Relaxed structures from a DFT study of interstitial H in amorphous In-Ga-Zn oxide (In:Ga:Zn = 1:3:2)

They can include metastable forms and reference structures, such as a clean host or a free molecule. Learned potentials proposed many of the starting structures, and made any amorphous part.

A periodic cell (Ga36HIn12O96Zn24, charge +1), relaxed in r2SCAN:
169
Lattice="12.9185 0 0 0 12.9185 0 0 0 12.9185" pbc="T T T"
O 2.429 2.26 0.023
O 10.737 11.781 0.238
Ga 10.409 4.804 0.261
O 2.096 5.174 0.36
Zn 4.804 8.839 0.463
O 6.727 3.13 0.628
Zn 6.517 1.294 0.658
O 4.714 10.894 0.674
O 7.124 12.334 0.681
Zn 7.577 6.342 0.76
Ga 11.085 1.733 0.898
O 1.342 7.92 0.964
O 11.443 3.542 1.161
O 0.594 10.772 1.223
In 2.662 11.295 1.177
O 5.585 5.575 1.349
O 11.465 8.081 1.291
O 9.296 5.615 1.432
O 8.562 9.795 1.44
In 9.016 12.037 1.396
O 12.56 0.746 1.478
Ga 12.095 11.891 1.48
Zn 1.447 1.571 1.641
O 9.693 1.128 1.922
Ga 5.724 12.013 1.913
Ga 5.656 3.876 1.97
Ga 0.03 7.354 2.135
O 2.567 0.113 2.312
O 4.93 8.403 2.344
Zn 10.263 9.206 2.298
In 2.259 4.763 2.407
O 7.391 7.297 2.449
O 5.936 0.86 2.569
O 1.011 3.131 2.702
O 3.983 3.383 2.664
O 0.15 5.632 2.698
Zn 6.977 9.166 2.743
Ga 12.283 3.95 2.792
Ga 5.483 6.722 2.778
O 2.616 10.105 2.94
O 11.35 10.821 2.894
Zn 3.041 8.213 3.14
Zn 9.044 6.452 3.175
O 5.933 10.796 3.244
O 3.309 6.294 3.328
Zn 0.65 10.234 3.433
O 8.669 11.75 3.439
O 6.702 3.666 3.497
O 0.353 8.333 3.661
Zn 9.977 1.753 3.801
Ga 6.71 1.83 3.946
O 10.075 8.075 3.937
O 11.008 3.485 4.044
Ga 2.375 12.748 4.124
Zn 4.191 10.367 4.217
Ga 10.288 11.61 4.234
Ga 3.759 2.646 4.365
O 5.822 6.262 4.537
O 11.089 0.261 4.594
Zn 7.249 11.237 4.624
O 0.776 11.887 4.562
O 2.34 1.528 4.809
O 8.297 1.649 4.774
O 8.786 5.35 4.775
Zn 11.887 7.737 4.878
O 7.384 9.17 4.879
O 3.853 12.067 4.904
Ga 7.006 4.863 4.968
O 3.948 8.647 5.014
O 5.312 1.918 5.195
Zn 3.664 5.708 5.239
H 1.18 6.892 5.156
Ga 10.421 4.669 5.387
Ga 9.138 8.848 5.351
O 3.13 3.91 5.533
Ga 12.573 12.896 5.634
O 11.672 5.998 5.706
O 9.913 10.525 5.675
In 5.798 8.075 5.922
O 1.601 6.582 5.974
O 6.713 12.257 6.112
Zn 4.772 0.145 6.204
O 12.467 8.842 6.414
Zn 8.013 0.831 6.504
O 12.769 1.521 6.529
O 6.256 4.311 6.521
In 1.857 2.468 6.677
O 4.23 6.7 6.821
In 2.757 8.176 6.772
O 9.503 7.977 6.897
O 10.35 3.857 7.038
Zn 0.196 5.499 6.988
O 2.24 10.192 6.955
Ga 5.451 2.774 7.141
O 9.739 0.319 7.168
O 6.951 6.925 7.226
O 3.88 1.642 7.315
Ga 0.472 10.147 7.323
O 12.417 11.761 7.299
O 5.475 9.67 7.377
In 10.863 1.959 7.641
Ga 6.397 11.246 7.651
In 10.119 11.282 7.657
O 6.837 1.698 7.836
O 0.795 3.88 7.759
In 11.374 7.915 7.933
In 5.485 5.77 8.172
Ga 8.3 7.562 8.231
O 4.835 12.228 8.155
O 8.063 11.056 8.373
O 4.867 3.847 8.65
Zn 10.581 5.012 8.603
O 12.271 6.26 8.649
In 3.812 10.376 8.62
O 1.645 1.445 8.707
Zn 0.214 0.086 8.764
Ga 3.391 0.634 8.839
O 10.568 9.582 8.808
O 2.987 8.436 8.911
O 0.248 9.381 9.085
O 9.317 6.313 9.174
O 12.018 1.594 9.363
O 9.321 2.206 9.398
Ga 0.431 2.969 9.353
O 2.533 11.916 9.394
Ga 7.586 1.645 9.517
O 7.721 8.375 9.779
O 11.574 4.02 9.96
O 5.403 6.818 9.994
O 10.283 11.747 10.035
Ga 1.589 8.475 10.07
Ga 11.69 10.217 10.132
Ga 8.469 11.526 10.114
Ga 4.9 3.145 10.314
O 7.313 0.039 10.406
O 3.936 1.551 10.376
Ga 5.998 8.522 10.439
O 5.196 10.21 10.362
O 12.79 11.791 10.5
Zn 12.761 5.556 10.611
Ga 10.484 2.739 10.708
O 6.722 2.871 10.668
O 1.177 3.956 10.718
Zn 8.359 6.711 10.794
Ga 1.648 11.463 10.928
O 1.186 6.977 11.042
Zn 11.229 12.694 11.43
O 1.833 9.726 11.465
O 4.19 4.242 11.575
O 11.802 9.122 11.625
O 7.9 10.698 11.621
In 5.96 11.694 11.725
Zn 5.076 6.022 11.794
O 7.146 5.617 11.908
O 11.006 1.55 11.999
Ga 7.538 3.824 12.032
O 9.384 3.773 11.965
Ga 2.411 3.859 12.035
Ga 3.411 0.99 12.099
O 11.469 5.959 12.17
O 9.161 7.762 12.274
O 6.438 8.46 12.346
O 2.34 12.422 12.303
O 3.893 7.439 12.422
Ga 10.976 7.694 12.458
O 5.057 0.47 12.602
Ga 2.19 6.895 12.607
Ga 8.106 9.214 12.64
Zn 0.413 9.344 12.837

A periodic cell (Ga36HIn12O96Zn24, charge +1), relaxed in HSE06:
169
Lattice="12.9185 0 0 0 12.9185 0 0 0 12.9185" pbc="T T T"
O 2.444 2.253 0.008
Ga 10.402 4.803 0.262
O 10.736 11.793 0.252
O 2.109 5.168 0.356
Zn 4.807 8.829 0.463
O 6.704 3.125 0.632
Zn 6.486 1.287 0.662
O 4.705 10.903 0.693
O 7.13 12.328 0.683
Zn 7.57 6.316 0.774
Ga 11.084 1.729 0.889
O 1.317 7.906 0.936
O 11.43 3.538 1.161
O 0.601 10.782 1.216
In 2.662 11.311 1.191
O 11.454 8.074 1.288
O 5.608 5.574 1.386
O 9.295 5.615 1.431
O 8.567 9.798 1.43
In 9.017 12.042 1.399
O 12.559 0.747 1.464
Ga 12.1 11.894 1.481
Zn 1.446 1.577 1.629
O 9.703 1.119 1.917
Ga 5.741 11.994 1.914
Ga 5.653 3.875 1.987
Ga 0.024 7.352 2.125
O 2.551 0.115 2.322
O 4.937 8.392 2.344
Zn 10.269 9.209 2.3
In 2.253 4.771 2.399
O 7.407 7.308 2.452
O 5.937 0.84 2.57
O 1.014 3.143 2.687
O 3.981 3.395 2.682
O 0.14 5.627 2.669
Ga 12.284 3.948 2.782
Ga 5.527 6.734 2.793
Zn 7.003 9.175 2.751
O 2.621 10.096 2.932
O 11.357 10.826 2.892
Zn 9.048 6.448 3.181
Zn 3.07 8.205 3.162
O 5.943 10.792 3.253
O 3.277 6.282 3.354
Zn 0.663 10.227 3.433
O 8.684 11.723 3.43
O 6.7 3.656 3.506
O 0.341 8.326 3.65
Zn 9.975 1.744 3.8
Ga 6.699 1.823 3.945
O 10.068 8.082 3.947
O 11.016 3.477 4.035
Ga 2.367 12.762 4.133
Zn 4.186 10.378 4.213
Ga 10.297 11.599 4.234
Ga 3.752 2.657 4.38
O 5.844 6.272 4.542
O 11.086 0.247 4.607
Zn 7.264 11.234 4.629
O 0.776 11.892 4.564
O 2.339 1.536 4.822
O 8.286 1.621 4.759
O 8.794 5.329 4.77
Zn 11.884 7.728 4.874
O 7.392 9.168 4.897
O 3.838 12.071 4.91
Ga 7.01 4.861 4.971
O 3.964 8.657 5.029
O 5.306 1.92 5.19
H 1.184 6.931 5.198
Zn 3.627 5.711 5.254
Ga 10.431 4.654 5.382
Ga 9.142 8.847 5.368
O 3.123 3.906 5.555
Ga 12.574 12.894 5.638
O 11.684 5.978 5.684
O 9.905 10.529 5.681
In 5.803 8.08 5.925
O 1.597 6.622 6.015
O 6.717 12.252 6.115
Zn 4.775 0.147 6.199
O 12.454 8.854 6.406
Zn 8.018 0.833 6.505
O 12.771 1.513 6.535
O 6.258 4.308 6.517
In 1.856 2.468 6.685
O 4.234 6.702 6.82
In 2.788 8.19 6.79
O 9.506 7.969 6.911
O 10.361 3.842 7.03
Zn 0.189 5.502 6.998
O 2.237 10.181 6.97
Ga 5.459 2.777 7.148
O 9.746 0.326 7.184
O 6.94 6.931 7.222
O 3.892 1.65 7.319
Ga 0.469 10.143 7.321
O 12.423 11.758 7.295
O 5.474 9.674 7.382
In 10.872 1.959 7.645
Ga 6.397 11.246 7.65
In 10.114 11.291 7.654
O 6.847 1.706 7.84
O 0.796 3.877 7.76
In 11.382 7.938 7.922
O 4.835 12.226 8.149
In 5.486 5.774 8.162
Ga 8.296 7.535 8.232
O 8.065 11.071 8.373
Zn 10.556 5.004 8.604
O 12.224 6.268 8.638
In 3.82 10.388 8.628
O 1.653 1.444 8.694
O 4.892 3.858 8.652
Zn 0.216 0.092 8.754
Ga 3.396 0.638 8.833
O 10.589 9.603 8.787
O 2.994 8.459 8.917
O 0.247 9.368 9.076
O 9.244 6.251 9.174
Ga 0.429 2.971 9.35
O 12.028 1.6 9.351
O 9.321 2.21 9.406
O 2.551 11.921 9.405
Ga 7.59 1.649 9.522
O 7.727 8.376 9.766
O 11.563 4.017 9.96
O 5.418 6.837 9.97
O 10.284 11.734 10.048
Ga 1.591 8.477 10.066
Ga 11.696 10.219 10.129
Ga 8.473 11.529 10.113
Ga 4.9 3.146 10.307
O 7.324 0.041 10.404
O 3.931 1.559 10.368
Ga 6.012 8.538 10.427
O 5.208 10.223 10.36
O 12.796 11.789 10.493
Zn 12.749 5.553 10.613
Ga 10.471 2.75 10.717
O 6.715 2.865 10.675
O 1.165 3.945 10.724
Zn 8.338 6.712 10.802
Ga 1.651 11.466 10.927
O 1.197 6.97 11.022
Zn 11.228 12.693 11.433
O 4.176 4.25 11.547
O 1.823 9.729 11.451
O 11.798 9.121 11.62
O 7.894 10.696 11.611
Zn 5.061 6.032 11.749
In 5.975 11.694 11.718
O 7.129 5.608 11.915
O 10.999 1.553 11.993
Ga 7.523 3.82 12.041
O 9.369 3.771 11.978
Ga 2.41 3.854 12.028
Ga 3.415 0.979 12.084
O 11.451 5.962 12.168
O 9.161 7.774 12.261
O 6.437 8.475 12.334
O 2.348 12.415 12.303
O 3.885 7.432 12.423
Ga 10.969 7.699 12.457
O 5.064 0.457 12.565
Ga 2.184 6.887 12.597
Ga 8.105 9.218 12.636
Zn 0.416 9.35 12.83

A periodic cell (Ga36HIn12O96Zn24, charge -1), relaxed in r2SCAN:
169
Lattice="12.9185 0 0 0 12.9185 0 0 0 12.9185" pbc="T T T"
O 2.458 2.246 0.014
Ga 10.323 4.819 0.215
O 10.721 11.741 0.211
O 2.124 5.167 0.461
Zn 4.814 8.815 0.461
Zn 6.517 1.313 0.65
O 6.694 3.15 0.626
O 4.735 10.91 0.655
O 7.14 12.36 0.653
Zn 7.442 6.321 0.758
Ga 11.047 1.725 0.863
O 1.299 7.906 0.912
O 11.331 3.541 1.114
O 11.464 8.171 1.232
O 0.614 10.788 1.162
In 2.681 11.322 1.166
O 12.535 0.728 1.378
O 5.55 5.57 1.38
O 9.198 5.601 1.377
O 8.549 9.838 1.396
Ga 12.096 11.871 1.426
In 9.016 12.031 1.384
Zn 1.412 1.568 1.581
O 9.7 1.115 1.941
Ga 5.75 12.019 1.894
Ga 5.655 3.886 2.021
Ga 12.896 7.394 2.098
O 2.551 0.156 2.289
O 4.899 8.457 2.34
Zn 10.22 9.217 2.285
O 7.357 7.347 2.357
O 0.886 3.141 2.492
O 5.967 0.867 2.554
In 2.202 4.78 2.573
Ga 12.208 3.978 2.721
O 12.899 5.696 2.719
O 3.997 3.403 2.756
Ga 5.311 6.724 2.811
Zn 6.911 9.147 2.753
O 2.623 10.196 2.937
O 11.416 10.826 2.885
Zn 8.979 6.492 3.123
Zn 2.934 8.267 3.207
O 5.946 10.833 3.247
O 3.4 6.379 3.308
Zn 0.648 10.298 3.432
O 8.717 11.739 3.427
O 6.726 3.654 3.525
O 0.589 8.357 3.554
Zn 9.999 1.764 3.824
O 9.976 8.068 3.802
Ga 6.738 1.818 3.95
O 11.022 3.511 4.06
Ga 2.389 12.851 4.11
Zn 4.186 10.427 4.215
Ga 10.336 11.598 4.222
Ga 3.816 2.688 4.451
H 1.923 4.602 4.452
O 6.003 6.339 4.479
O 11.109 0.26 4.62
Zn 7.303 11.213 4.615
O 0.812 11.95 4.564
O 8.843 5.362 4.747
O 8.32 1.605 4.78
O 2.309 1.654 4.788
O 7.389 9.188 4.867
O 3.856 12.145 4.884
Ga 7.054 4.9 4.984
O 3.931 8.718 5.016
Zn 12.916 7.358 5.062
O 5.349 1.843 5.199
Ga 9.172 8.803 5.253
Ga 10.473 4.736 5.399
Zn 3.112 5.566 5.366
O 9.944 10.492 5.638
Ga 12.594 12.898 5.662
In 5.779 8.035 5.835
O 11.694 6.067 5.892
O 3.619 3.725 5.99
O 1.519 6.622 6.145
O 6.748 12.212 6.114
Zn 4.825 0.092 6.25
O 12.607 8.888 6.346
Zn 7.967 0.854 6.535
O 12.792 1.51 6.582
O 6.404 4.293 6.56
O 4.207 6.626 6.69
In 1.899 2.403 6.778
O 9.444 7.966 6.844
In 2.774 8.149 6.782
Ga 5.285 2.863 7.022
O 10.386 3.864 7.031
O 2.316 10.199 6.982
O 9.716 0.301 7.176
Zn 0.302 5.493 7.197
O 6.919 6.944 7.195
O 3.825 1.489 7.341
O 12.451 11.755 7.303
O 5.503 9.6 7.371
Ga 0.545 10.151 7.354
In 10.834 1.955 7.632
In 11.374 7.827 7.635
Ga 6.431 11.166 7.628
In 10.129 11.243 7.615
O 6.723 1.717 7.797
O 0.848 3.825 7.858
In 5.469 5.752 8.076
Ga 8.274 7.543 8.201
O 4.903 12.16 8.18
O 8.096 10.999 8.358
O 4.789 3.859 8.614
Zn 10.557 5.016 8.619
In 3.852 10.334 8.612
O 12.205 6.301 8.723
O 10.704 9.522 8.66
Zn 0.172 0.074 8.789
O 1.618 1.404 8.833
Ga 3.388 0.563 8.88
O 3.044 8.393 8.928
O 9.185 6.214 9.137
O 0.376 9.439 9.115
O 9.26 2.213 9.348
O 11.959 1.574 9.381
Ga 0.405 2.928 9.437
O 2.575 11.864 9.412
Ga 7.512 1.654 9.452
O 7.732 8.383 9.749
O 5.416 6.81 9.923
O 11.544 3.999 9.973
O 10.296 11.662 9.997
Ga 1.651 8.446 10.091
Ga 11.735 10.155 10.051
Ga 8.473 11.515 10.087
Ga 4.855 3.158 10.269
O 7.323 0.037 10.364
O 3.957 1.532 10.366
Ga 6.005 8.51 10.4
O 5.202 10.193 10.364
O 12.792 11.777 10.501
O 6.67 2.868 10.644
Zn 12.729 5.565 10.633
Ga 10.418 2.717 10.677
O 1.109 3.933 10.818
Zn 8.325 6.703 10.778
Ga 1.649 11.43 10.924
O 1.227 6.933 11.037
Zn 11.205 12.646 11.402
O 4.141 4.256 11.533
O 1.88 9.709 11.485
O 11.829 9.101 11.565
O 7.893 10.697 11.596
Zn 5.037 6.026 11.7
In 5.968 11.692 11.706
O 9.322 3.782 11.905
O 7.085 5.618 11.88
O 10.872 1.498 11.971
Ga 7.478 3.829 12.007
Ga 3.425 0.985 12.08
Ga 2.39 3.875 12.103
O 11.435 5.966 12.168
O 9.166 7.791 12.2
O 6.431 8.452 12.309
O 2.35 12.422 12.279
O 3.89 7.431 12.394
Ga 10.965 7.716 12.421
O 5.071 0.472 12.585
Ga 2.199 6.859 12.636
Ga 8.092 9.209 12.628
Zn 0.414 9.34 12.806

A periodic cell (Ga36HIn12O96Zn24, charge -1), relaxed in HSE06:
169
Lattice="12.9185 0 0 0 12.9185 0 0 0 12.9185" pbc="T T T"
Ga 10.318 4.816 0.217
O 10.717 11.756 0.226
O 2.134 5.159 0.459
Zn 4.815 8.806 0.46
O 6.679 3.144 0.626
Zn 6.487 1.304 0.652
O 4.725 10.924 0.672
O 7.142 12.353 0.658
Zn 7.436 6.301 0.772
Ga 11.046 1.722 0.855
O 1.283 7.892 0.897
O 11.319 3.538 1.117
O 11.46 8.161 1.236
O 0.619 10.8 1.156
In 2.679 11.34 1.178
O 12.534 0.728 1.364
O 5.561 5.564 1.406
O 9.2 5.605 1.375
O 8.553 9.842 1.385
Ga 12.098 11.875 1.429
In 9.014 12.034 1.39
Zn 1.411 1.571 1.562
O 9.711 1.104 1.937
Ga 5.764 12.001 1.898
Ga 5.654 3.882 2.029
Ga 12.896 7.39 2.097
O 2.538 0.159 2.299
O 4.899 8.447 2.34
Zn 10.22 9.218 2.285
O 7.355 7.346 2.362
O 0.889 3.147 2.475
O 5.967 0.85 2.556
In 2.205 4.777 2.572
Ga 12.212 3.975 2.714
O 12.899 5.69 2.7
O 3.999 3.402 2.764
Ga 5.316 6.722 2.822
Zn 6.917 9.14 2.769
O 2.625 10.193 2.929
O 11.424 10.83 2.885
Zn 8.976 6.493 3.128
Zn 2.954 8.265 3.222
O 3.405 6.369 3.315
O 5.951 10.828 3.256
Zn 0.658 10.294 3.43
O 8.731 11.719 3.423
O 6.723 3.65 3.53
O 0.584 8.349 3.551
Zn 9.997 1.754 3.822
O 9.954 8.081 3.807
Ga 6.726 1.817 3.949
O 11.028 3.506 4.052
Ga 2.381 12.862 4.118
Zn 4.178 10.434 4.215
Ga 10.344 11.587 4.223
H 1.917 4.584 4.435
Ga 3.806 2.7 4.46
O 6.013 6.348 4.488
O 11.107 0.246 4.632
Zn 7.313 11.21 4.619
O 0.811 11.956 4.566
O 8.848 5.345 4.744
O 8.309 1.587 4.766
O 2.309 1.659 4.803
O 7.39 9.188 4.888
O 3.839 12.146 4.893
Ga 7.056 4.902 4.983
O 3.938 8.723 5.029
Zn 0.012 7.356 5.075
O 5.342 1.852 5.196
Ga 9.171 8.805 5.269
Ga 10.48 4.722 5.394
Zn 3.12 5.576 5.368
O 9.943 10.495 5.646
Ga 12.595 12.896 5.667
In 5.779 8.04 5.846
O 11.701 6.049 5.878
O 3.61 3.731 5.994
O 6.75 12.21 6.117
Zn 4.825 0.1 6.244
O 1.531 6.63 6.161
O 12.605 8.88 6.359
Zn 7.972 0.856 6.533
O 12.794 1.504 6.586
O 6.398 4.298 6.553
O 4.215 6.639 6.701
In 1.901 2.402 6.782
In 2.785 8.148 6.796
O 9.451 7.963 6.856
Ga 5.29 2.868 7.023
O 10.393 3.849 7.024
O 2.309 10.181 6.996
O 9.725 0.308 7.191
Zn 0.293 5.492 7.195
O 6.913 6.95 7.196
O 3.83 1.5 7.342
O 12.46 11.751 7.3
O 5.502 9.609 7.377
Ga 0.54 10.145 7.363
In 10.844 1.954 7.638
In 11.373 7.841 7.643
Ga 6.429 11.172 7.63
In 10.122 11.252 7.614
O 6.732 1.728 7.798
O 0.854 3.823 7.855
In 5.471 5.758 8.071
Ga 8.273 7.525 8.202
O 4.896 12.16 8.172
O 8.095 11.017 8.358
O 4.81 3.871 8.613
Zn 10.541 5.009 8.616
O 10.724 9.547 8.647
In 3.853 10.339 8.611
O 12.179 6.304 8.71
Zn 0.174 0.078 8.784
O 1.625 1.402 8.819
Ga 3.392 0.564 8.871
O 3.044 8.409 8.931
O 9.154 6.189 9.139
O 0.374 9.432 9.119
O 11.97 1.583 9.37
O 9.261 2.217 9.356
Ga 0.409 2.928 9.43
O 2.588 11.866 9.419
Ga 7.515 1.662 9.454
O 7.736 8.383 9.739
O 5.426 6.827 9.907
O 11.535 3.998 9.971
O 10.296 11.655 10.009
Ga 1.653 8.447 10.092
Ga 11.739 10.158 10.056
Ga 8.475 11.524 10.085
Ga 4.854 3.159 10.26
O 7.33 0.042 10.359
O 3.95 1.54 10.354
Ga 6.016 8.524 10.391
O 5.212 10.205 10.358
O 12.798 11.778 10.498
O 6.665 2.869 10.646
Zn 12.719 5.562 10.634
Ga 10.41 2.727 10.684
O 1.102 3.924 10.819
Zn 8.318 6.709 10.783
Ga 1.653 11.432 10.922
O 1.233 6.93 11.03
Zn 11.203 12.645 11.409
O 4.128 4.26 11.508
O 1.873 9.711 11.476
O 11.824 9.103 11.569
O 7.886 10.7 11.586
Zn 5.026 6.034 11.667
In 5.978 11.691 11.7
O 9.311 3.777 11.917
O 7.078 5.614 11.884
O 10.876 1.504 11.965
Ga 7.467 3.828 12.011
Ga 3.43 0.975 12.062
Ga 2.39 3.87 12.096
O 11.416 5.97 12.165
O 9.167 7.807 12.192
O 6.429 8.471 12.299
O 2.36 12.415 12.278
O 3.881 7.422 12.397
Ga 10.961 7.72 12.425
O 5.08 0.464 12.543
Ga 2.193 6.849 12.632
Ga 8.092 9.218 12.623
Zn 0.419 9.343 12.805
O 2.471 2.239 12.914

A periodic cell (Ga36HIn12O96Zn24, charge +1), relaxed in r2SCAN:
169
Lattice="12.9185 0 0 0 12.9185 0 0 0 12.9185" pbc="T T T"
O 2.479 2.317 0.08
O 10.75 11.811 0.236
Ga 10.45 4.79 0.252
O 2.041 5.208 0.37
Zn 4.793 8.834 0.478
Zn 7.895 6.547 0.58
Zn 6.489 1.323 0.711
O 6.675 3.175 0.689
O 4.721 10.903 0.651
O 7.139 12.368 0.658
Ga 11.1 1.746 0.893
O 1.266 7.917 0.975
O 11.491 3.55 1.154
O 11.462 8.248 1.163
O 0.592 10.799 1.184
In 2.665 11.318 1.163
O 9.37 5.623 1.43
O 8.566 9.834 1.367
In 9.03 12.093 1.384
O 12.591 0.804 1.493
Ga 12.125 11.95 1.459
Zn 1.47 1.668 1.721
O 4.899 5.425 1.661
O 9.719 1.163 1.948
Ga 5.756 11.983 1.896
Ga 5.632 3.822 2.087
Ga 12.823 7.47 2.139
O 7.344 7.285 2.25
O 2.521 0.132 2.318
In 2.649 4.746 2.303
O 4.707 8.282 2.326
Zn 10.286 9.296 2.266
O 5.994 0.813 2.613
O 1.09 3.349 2.65
Ga 5.596 6.758 2.713
O 4.002 3.148 2.767
Ga 12.311 4.022 2.789
Zn 7.193 9.177 2.752
O 12.566 5.845 2.941
O 2.604 10.13 2.919
O 11.391 10.882 2.875
Zn 9.088 6.424 3.163
Zn 2.92 8.157 3.219
O 5.965 10.707 3.17
Zn 0.643 10.288 3.366
O 8.684 11.712 3.41
O 6.736 3.65 3.55
O 2.566 6.277 3.662
O 9.838 8.128 3.721
O 0.323 8.4 3.704
Zn 10.011 1.801 3.837
Ga 6.724 1.808 4.002
O 11.079 3.509 4.089
Zn 4.203 10.325 4.146
Ga 2.393 12.705 4.126
Ga 10.305 11.624 4.219
Ga 3.729 2.563 4.49
O 5.943 6.326 4.46
O 11.094 0.274 4.615
Zn 7.225 11.238 4.583
O 0.789 11.874 4.602
Zn 0.345 6.612 4.676
O 8.326 1.624 4.797
O 8.836 5.34 4.772
O 7.364 9.183 4.836
O 3.935 12.064 4.822
O 2.29 1.463 4.873
Ga 7.036 4.901 4.993
O 3.898 8.648 5.015
Ga 9.144 8.831 5.24
O 5.325 1.881 5.26
H 12.804 8.9 5.341
Ga 10.485 4.714 5.429
Zn 3.179 5.668 5.462
Ga 12.594 0.011 5.636
O 9.958 10.487 5.623
O 3.144 3.802 5.709
O 11.728 6.056 5.887
In 5.763 8.049 5.851
O 6.741 12.246 6.085
Zn 4.761 0.084 6.235
O 1.495 6.618 6.258
O 12.665 9.04 6.305
Zn 8.026 0.816 6.532
O 12.744 1.553 6.548
O 6.277 4.299 6.523
In 1.828 2.407 6.771
O 4.222 6.665 6.781
O 9.442 7.931 6.79
In 2.768 8.179 6.82
O 2.374 10.244 6.969
Ga 5.437 2.76 7.137
O 10.348 3.877 7.065
O 9.753 0.305 7.202
O 6.932 6.942 7.168
Zn 0.292 5.511 7.319
O 12.47 11.815 7.309
O 3.859 1.591 7.356
In 11.405 7.783 7.445
O 5.51 9.632 7.359
Ga 0.629 10.299 7.388
In 10.846 1.977 7.65
Ga 6.432 11.205 7.603
In 10.148 11.246 7.599
O 6.834 1.703 7.841
O 0.796 3.821 7.882
In 5.512 5.748 8.107
O 4.898 12.213 8.146
Ga 8.285 7.557 8.181
O 8.099 11.025 8.325
O 10.787 9.497 8.531
O 4.87 3.841 8.643
In 3.877 10.381 8.622
Zn 10.509 5.027 8.663
O 12.126 6.357 8.735
Zn 0.164 0.089 8.825
O 1.616 1.407 8.798
Ga 3.385 0.62 8.887
O 3.075 8.437 8.952
O 9.063 6.153 9.125
O 0.415 9.464 9.06
O 11.962 1.59 9.407
O 9.297 2.232 9.4
O 2.598 11.895 9.434
Ga 7.566 1.677 9.524
Ga 0.389 2.935 9.452
O 7.759 8.428 9.731
O 11.537 4.033 10.001
O 5.536 6.814 9.956
Ga 11.738 10.132 9.987
O 10.308 11.619 9.977
Ga 1.663 8.493 10.093
Ga 8.477 11.529 10.053
Ga 4.887 3.163 10.316
O 7.335 0.048 10.374
O 3.933 1.568 10.402
Ga 6.025 8.567 10.391
O 5.233 10.245 10.351
O 12.791 11.771 10.481
Zn 12.728 5.596 10.625
Ga 10.452 2.73 10.725
O 6.705 2.886 10.711
Zn 8.164 6.674 10.712
O 1.11 3.958 10.791
Ga 1.649 11.461 10.937
O 1.198 6.986 11.025
Zn 11.204 12.642 11.387
O 4.15 4.29 11.538
O 11.783 9.099 11.514
O 1.834 9.733 11.513
O 7.912 10.742 11.58
Zn 5.012 6.065 11.706
In 5.976 11.741 11.708
O 10.945 1.507 12
O 9.355 3.778 12
O 7.062 5.628 12.007
Ga 3.405 1.018 12.13
Ga 7.506 3.841 12.09
Ga 2.391 3.891 12.051
O 11.464 5.984 12.176
O 9.098 7.742 12.232
O 6.423 8.5 12.31
O 2.324 12.459 12.301
O 3.861 7.467 12.373
Ga 10.938 7.717 12.377
O 5.058 0.497 12.618
Ga 2.156 6.93 12.624
Ga 8.088 9.265 12.583
Zn 0.341 9.356 12.818
